Relaxed structures from a DFT study of a free-standing (101) film of 8 cation layers cut from tetragonal (P42/nmc) Hf0.5Zr0.5O2; indexed on a 3.6 × 3.6 × 5.2 Å cell, Hf and Zr in alternate planes, bare

They can include metastable forms, forms that only their symmetry keeps from distorting, and reference structures, such as a clean host or a free molecule. Many lattices were held, and may come from another functional. Learned potentials proposed many of the starting structures, and made any amorphous part.

A film (16 Hf, 64 O and 16 Zr atoms), relaxed in r2SCAN+rVV10:
96
Lattice="7.1594 0 0 3.5797 6.2971 0 0 0 36.2" pbc="T T F"
O 3.553 0.244 6.992
O 7.135 0.242 6.99
O 5.358 3.736 7.183
O 8.938 3.738 7.182
Hf 3.567 4.656 7.819
Hf 7.147 4.656 7.819
Zr 1.791 1.417 7.9
Zr 5.37 1.42 7.9
O 3.572 2.329 8.483
O 7.152 2.328 8.482
O 5.35 5.837 8.727
O 8.93 5.839 8.726
O 3.563 4.447 9.884
O 7.144 4.447 9.883
O 1.782 1.679 10.131
O 5.362 1.68 10.131
Hf 3.572 2.563 10.723
Hf 7.152 2.563 10.723
Zr 5.36 5.679 10.783
Zr 8.94 5.679 10.782
O 3.57 0.269 11.364
O 7.149 0.268 11.365
O 5.355 3.781 11.614
O 8.935 3.781 11.614
O 3.567 2.369 12.805
O 7.147 2.369 12.805
O 5.359 5.932 13.107
O 8.938 5.931 13.107
Hf 3.569 0.504 13.681
Hf 7.148 0.504 13.681
Zr 5.356 3.633 13.697
Zr 8.936 3.633 13.697
O 3.568 4.499 14.29
O 7.147 4.498 14.291
O 1.777 1.752 14.562
O 5.358 1.752 14.562
O 3.568 0.321 15.744
O 7.147 0.32 15.744
O 5.358 3.896 16.043
O 8.939 3.896 16.043
Zr 1.782 1.595 16.635
Zr 5.361 1.595 16.635
Hf 3.569 4.751 16.623
Hf 7.148 4.751 16.623
O 3.57 2.46 17.227
O 7.15 2.46 17.227
O 5.359 6.012 17.503
O 8.938 6.012 17.504
O 3.57 4.577 18.683
O 7.149 4.577 18.684
O 1.781 1.859 18.983
O 5.361 1.859 18.983
Hf 3.57 2.712 19.564
Hf 7.15 2.712 19.564
Zr 5.361 5.852 19.575
Zr 8.941 5.852 19.575
O 3.571 0.422 20.168
O 7.151 0.422 20.168
O 5.36 3.972 20.444
O 8.94 3.972 20.444
O 3.57 2.54 21.626
O 7.151 2.54 21.625
O 5.362 6.117 21.92
O 8.941 6.116 21.921
Hf 3.572 0.673 22.501
Hf 7.152 0.673 22.501
Zr 5.362 3.803 22.519
Zr 8.942 3.803 22.519
O 3.573 4.686 23.106
O 7.152 4.686 23.106
O 1.782 1.923 23.382
O 5.361 1.923 23.381
O 3.574 0.511 24.575
O 7.152 0.511 24.575
O 5.363 4.052 24.847
O 8.943 4.052 24.846
Hf 3.573 4.925 25.42
Hf 7.152 4.925 25.419
Zr 1.783 1.736 25.475
Zr 5.364 1.736 25.475
O 3.572 2.644 26.075
O 7.152 2.645 26.075
O 5.364 6.14 26.313
O 8.946 6.14 26.313
O 3.578 4.757 27.471
O 7.157 4.758 27.469
O 1.782 1.997 27.706
O 5.362 1.997 27.706
Hf 3.569 2.876 28.269
Hf 7.148 2.879 28.27
Zr 5.366 5.934 28.4
Zr 8.946 5.934 28.4
O 3.575 0.613 29.015
O 7.154 0.611 29.016
O 5.373 4.037 29.21
O 8.95 4.038 29.209
